Relaxed point defects in NbSe2Cl2 (P-1)

Each is one defect in a periodic cell, named by the atoms that it adds and removes. Nearby atoms may have rearranged, and its site needn't be the most stable one. Unless it was free, the lattice is the bulk crystal's, which may come from another functional.

Ru in place of one Se atom (Cl20Nb10RuSe19, charge -1, atomic moments summing to 0.9 μB), loosely relaxed in r2SCAN+rVV10:
50
Lattice="-6.8646 -3.9317 6.5407 -9.5216 5.7167 -0.0118 -5.8215 -7.5102 -6.5605" pbc="T T T"
Se -8.468 -4.674 -5.644
Cl -12.609 -2.223 -5.257
Cl -6.187 -7.06 -5.123
Se -10.671 -4.674 -4.376
Se -10.987 -8.586 -2.353
Se -7.927 -2.905 -2.154
Se -11.25 2.795 -2.185
Se -14.397 -2.826 -2.033
Cl -9.097 -6.262 -1.397
Cl -15.484 -6.071 -1.358
Cl -18.607 -5.174 -1.428
Cl -12.38 -5.155 -1.433
Cl -5.947 -0.478 -1.398
Cl -9.162 0.44 -1.426
Cl -5.981 -5.299 -1.32
Cl -12.328 -0.469 -1.346
Se -9.875 -2.883 -0.967
Se -3.592 -2.889 -0.863
Se -13.382 -8.583 -0.84
Ru -18.636 -2.859 -0.769
Se -16.326 -2.842 -0.467
Nb -11.286 -10.124 -0.243
Nb -11.311 -7.075 -0.229
Nb -7.925 -1.396 0.014
Nb -1.598 -1.411 0.005
Nb -11.13 1.373 0.035
Nb -4.713 1.415 0.035
Nb -17.374 -7.139 0.064
Nb -14.311 -4.326 0.137
Nb -7.928 -4.333 0.072
Nb -14.295 -1.374 0.147
Se -9.136 2.842 0.918
Se -5.992 -2.852 1.033
Se -12.335 -2.859 1.058
Cl -9.941 -5.271 1.361
Cl -9.903 -0.458 1.434
Cl -3.516 -0.445 1.436
Cl -6.773 0.452 1.406
Se -10.272 -8.595 1.519
Cl -13.029 -6.212 1.496
Cl -13.067 0.479 1.54
Cl -16.256 -5.318 1.581
Cl -16.245 -0.38 1.598
Se -7.934 -2.827 2.234
Se -11.015 2.881 2.212
Se -14.222 -2.864 2.346
Se -11.494 -1.05 4.388
Cl -16.041 1.2 4.996
Cl -9.674 -3.571 5.095
Se -13.489 -1.033 5.509

Ru in place of one Se atom (Cl20Nb10RuSe19, charge +1, atomic moments summing to 0.9 μB), loosely relaxed in r2SCAN+rVV10:
50
Lattice="-6.8646 -3.9317 6.5407 -9.5216 5.7167 -0.0118 -5.8215 -7.5102 -6.5605" pbc="T T T"
Se -8.633 -4.691 -5.54
Cl -12.596 -2.269 -5.215
Cl -6.186 -6.977 -5.095
Se -10.577 -4.676 -4.331
Se -11.247 -8.556 -2.373
Se -7.914 -2.875 -2.16
Se -11.231 2.833 -2.169
Se -14.43 -2.851 -2.056
Cl -9.083 -6.278 -1.414
Cl -15.468 -6.154 -1.353
Cl -18.614 -5.172 -1.431
Cl -12.363 -5.175 -1.422
Cl -12.338 -0.478 -1.359
Cl -5.952 -0.463 -1.397
Cl -9.171 0.452 -1.418
Cl -5.968 -5.287 -1.334
Se -13.109 -8.577 -1.006
Se -9.869 -2.878 -0.98
Se -3.592 -2.869 -0.874
Ru -18.632 -2.865 -0.77
Se -16.303 -2.852 -0.528
Nb -20.731 -4.463 -0.158
Nb -11.19 -6.989 -0.126
Nb -17.412 -7.132 0.037
Nb -7.903 -4.318 0.049
Nb -7.946 -1.381 0.012
Nb -1.615 -1.4 0.037
Nb -11.143 1.378 0.032
Nb -4.777 1.383 0.025
Nb -14.321 -4.354 0.13
Nb -14.299 -1.367 0.13
Se -12.357 -2.871 1.04
Se -6.003 -2.831 1.038
Se -9.163 2.85 0.951
Cl -9.954 -5.261 1.356
Cl -9.925 -0.463 1.429
Cl -6.791 0.501 1.418
Se -10.161 -8.608 1.526
Cl -13.03 -6.283 1.493
Cl -16.282 -5.323 1.547
Cl -3.566 -0.452 1.484
Cl -13.092 0.472 1.518
Cl -16.269 -0.39 1.561
Se -7.962 -2.835 2.215
Se -11.053 2.865 2.222
Se -14.246 -2.872 2.322
Se -11.578 -1.069 4.38
Cl -16.03 1.238 5.053
Cl -9.663 -3.502 5.154
Se -13.546 -1.041 5.537
